Relaxed surfaces of HfZrO4 (I-4m2)

Miller indices refer to the conventional cell with roughly a = 4.0 Å, c = 10.6 Å. A slab's termination, or an adsorbate's site, needn't be the most stable one. Unless it was free, the lattice is the bulk crystal's, which may come from another functional.

A (100) slab (4 Hf, 16 O and 4 Zr atoms), relaxed in RPBE:
24
Lattice="4.0494 0 0 0 10.7823 0 0 0 21.0741" pbc="T T F"
O 2.025 0.467 7.371
O 0 2.204 7.398
O 2.025 4.66 7.476
O 0 8.823 7.464
Zr 2.025 2.725 7.715
Hf 0 10.779 7.698
Zr 0 8.073 9.309
Hf 2.025 5.392 9.355
O 0 5.903 9.375
O 2.025 7.534 9.355
O 2.025 3.151 9.642
O 0 10.375 9.61
O 0 8.543 11.432
O 2.025 4.983 11.464
Hf 0 0.001 11.719
O 2.025 0.512 11.699
O 0 2.143 11.719
Zr 2.025 2.682 11.765
Hf 2.025 5.388 13.376
Zr 0 8.116 13.359
O 2.025 3.432 13.61
O 0 10.051 13.598
O 0 5.858 13.703
O 2.025 7.595 13.677

A (100) slab with H added as an adsorbate (1 H, 8 Hf, 32 O and 8 Zr atoms), relaxed in RPBE with the first 24 atoms held:
49
Lattice="8.0988 0 0 0 10.7823 0 0 0 21.0741" pbc="T T F"
O 2.025 0.467 6.121
O 6.074 0.467 6.121
O 0 2.204 6.148
O 4.049 2.204 6.148
O 2.025 4.66 6.226
O 6.074 4.66 6.226
O 0 8.823 6.214
O 4.049 8.823 6.214
Hf 0 10.779 6.448
Hf 4.049 10.779 6.448
Zr 2.025 2.725 6.465
Zr 6.074 2.725 6.465
Hf 2.025 5.392 8.105
Hf 6.074 5.392 8.105
O 0 5.903 8.125
O 4.049 5.903 8.125
O 2.025 7.534 8.105
O 6.074 7.534 8.105
Zr 0 8.073 8.059
Zr 4.049 8.073 8.059
O 2.025 3.151 8.392
O 6.074 3.151 8.392
O 0 10.375 8.36
O 4.049 10.375 8.36
O 2.024 4.97 10.224
O 6.074 4.972 10.236
O 0.037 8.538 10.188
O 4.012 8.538 10.187
O 4.085 2.085 10.415
O 8.063 2.085 10.415
O 2.025 0.493 10.475
Zr 2.025 2.709 10.502
Zr 6.074 2.782 10.528
Hf 0.101 10.712 10.467
Hf 3.949 10.712 10.467
O 6.074 0.399 10.856
H 6.076 0.185 11.815
Hf 2.024 5.397 12.147
Zr 0.01 8.058 12.14
Zr 4.037 8.057 12.14
Hf 6.073 5.433 12.163
O 2.023 3.416 12.342
O 0.01 10.038 12.347
O 4.036 10.036 12.346
O 6.073 3.453 12.377
O 0.002 5.833 12.515
O 4.046 5.833 12.514
O 2.024 7.58 12.496
O 6.073 7.601 12.477

A (100) slab with H added as an adsorbate (1 H, 8 Hf, 32 O and 8 Zr atoms), relaxed in RPBE with the first 24 atoms held:
49
Lattice="8.0988 0 0 0 10.7823 0 0 0 21.0741" pbc="T T F"
O 2.025 0.467 6.121
O 6.074 0.467 6.121
O 0 2.204 6.148
O 4.049 2.204 6.148
O 2.025 4.66 6.226
O 6.074 4.66 6.226
O 0 8.823 6.214
O 4.049 8.823 6.214
Hf 0 10.779 6.448
Hf 4.049 10.779 6.448
Zr 2.025 2.725 6.465
Zr 6.074 2.725 6.465
Hf 2.025 5.392 8.105
Hf 6.074 5.392 8.105
O 0 5.903 8.125
O 4.049 5.903 8.125
O 2.025 7.534 8.105
O 6.074 7.534 8.105
Zr 0 8.073 8.059
Zr 4.049 8.073 8.059
O 2.025 3.151 8.392
O 6.074 3.151 8.392
O 0 10.375 8.36
O 4.049 10.375 8.36
O 6.07 4.996 10.224
O 4.06 8.553 10.187
O 8.062 8.552 10.183
O 2.053 4.951 10.254
O 2.022 0.542 10.395
O 6.071 0.534 10.443
Zr 2.02 2.654 10.406
O 0.011 2.165 10.5
O 4.03 2.174 10.504
Zr 6.071 2.71 10.523
Hf 4.059 10.775 10.463
Hf 8.082 10.772 10.458
Hf 6.063 5.421 12.14
Hf 2.013 5.531 12.124
Zr 4.068 8.118 12.128
Zr 8.072 8.114 12.122
O 0.026 10.073 12.337
O 4.033 10.072 12.341
O 6.093 3.456 12.376
O 1.912 3.43 12.5
O 4.036 5.841 12.501
O 8.093 5.854 12.511
O 2.02 7.605 12.454
O 6.066 7.614 12.505
H 1.254 2.996 13.067
